Relaxed surfaces of PPt6Bi2 (I4/mmm)

Miller indices refer to the conventional cell with roughly a = 3.9 Å, c = 21.3 Å. A slab's termination, or an adsorbate's site, needn't be the most stable one. Unless it was free, the lattice is the bulk crystal's, which may come from another functional.

A (001) slab (2 Bi, 1 P and 6 Pt atoms), relaxed in RPBE:
9
Lattice="3.9666 0 0 0 3.9666 0 0 0 22.9591" pbc="T T F"
Bi 0 0 7.342
Pt 1.983 1.983 7.991
Pt 1.983 0 10.039
Pt 0 1.983 10.039
P 1.983 1.983 11.48
Pt 1.983 0 12.92
Pt 0 1.983 12.92
Pt 1.983 1.983 14.968
Bi 0 0 15.617

A (001) slab with C added as an adsorbate (4 Bi, 1 C, 2 P and 12 Pt atoms), relaxed in RPBE with the first 10 atoms held:
19
Lattice="3.9666 3.9666 0 -3.9666 3.9666 0 0 0 22.9591" pbc="T T F"
Bi 0 0 6.092
Bi 0 3.967 6.092
Pt -1.983 1.983 6.741
Pt 1.983 1.983 6.741
Pt 0 1.983 8.789
Pt -1.983 3.967 8.789
Pt 1.983 3.967 8.789
Pt 0 5.95 8.789
P -1.983 1.983 10.23
P 1.983 1.983 10.23
Pt -2.078 3.958 11.627
Pt 2.078 3.958 11.627
Pt 0 2.036 11.721
Pt 0 5.791 11.699
Pt -2.031 2.18 13.746
Pt 2.031 2.18 13.746
C 0 5.595 13.756
Bi 0 0.35 14.53
Bi 0 3.669 15.122

A (001) slab (4 Bi, 2 P and 12 Pt atoms), relaxed in RPBE with the first 10 atoms held:
18
Lattice="3.9666 3.9666 0 -3.9666 3.9666 0 0 0 22.9591" pbc="T T F"
Bi 0 0 6.092
Bi 0 3.967 6.092
Pt -1.983 1.983 6.741
Pt 1.983 1.983 6.741
Pt 0 1.983 8.789
Pt -1.983 3.967 8.789
Pt 1.983 3.967 8.789
Pt 0 5.95 8.789
P -1.983 1.983 10.23
P 1.983 1.983 10.23
Pt 0 1.993 11.686
Pt -1.989 3.97 11.675
Pt 1.989 3.97 11.675
Pt 0 5.948 11.666
Pt -1.955 5.956 13.713
Pt 1.955 5.956 13.713
Bi 0 0.035 14.373
Bi 0 3.945 14.383

A (001) slab with CH3 added as an adsorbate (4 Bi, 1 C, 3 H, 2 P and 12 Pt atoms), relaxed in RPBE with the first 10 atoms held:
22
Lattice="3.9666 3.9666 0 -3.9666 3.9666 0 0 0 22.9591" pbc="T T F"
Bi 0 0 6.092
Bi 0 3.967 6.092
Pt -1.983 1.983 6.741
Pt 1.983 1.983 6.741
Pt 0 1.983 8.789
Pt -1.983 3.967 8.789
Pt 1.983 3.967 8.789
Pt 0 5.95 8.789
P -1.983 1.983 10.23
P 1.983 1.983 10.23
Pt 0.015 5.95 11.59
Pt -0.039 1.983 11.745
Pt -2.005 3.967 11.693
Pt 1.961 3.966 11.693
Pt -1.657 5.95 13.735
Pt 1.76 5.95 13.91
Bi 0.086 0.247 14.215
Bi 0.086 3.719 14.215
C 1.726 5.95 16.077
H 0.684 5.95 16.428
H -1.744 2.87 16.499
H 2.222 5.063 16.499

A (001) slab with CH3 added as an adsorbate (4 Bi, 1 C, 3 H, 2 P and 12 Pt atoms), relaxed in RPBE with the first 10 atoms held:
22
Lattice="3.9666 3.9666 0 -3.9666 3.9666 0 0 0 22.9591" pbc="T T F"
Bi 0 0 6.092
Bi 0 3.967 6.092
Pt -1.983 1.983 6.741
Pt 1.983 1.983 6.741
Pt 0 1.983 8.789
Pt -1.983 3.967 8.789
Pt 1.983 3.967 8.789
Pt 0 5.95 8.789
P -1.983 1.983 10.23
P 1.983 1.983 10.23
Pt 0 1.987 11.669
Pt -1.983 3.969 11.672
Pt 1.983 3.969 11.672
Pt 0 5.952 11.675
Pt -1.975 1.983 13.715
Pt 1.975 1.983 13.715
Bi 0 7.917 14.244
Bi 0 3.944 14.779
C 0 3.885 17.142
H 0 2.837 17.467
H -0.902 4.4 17.494
H 0.902 4.4 17.494
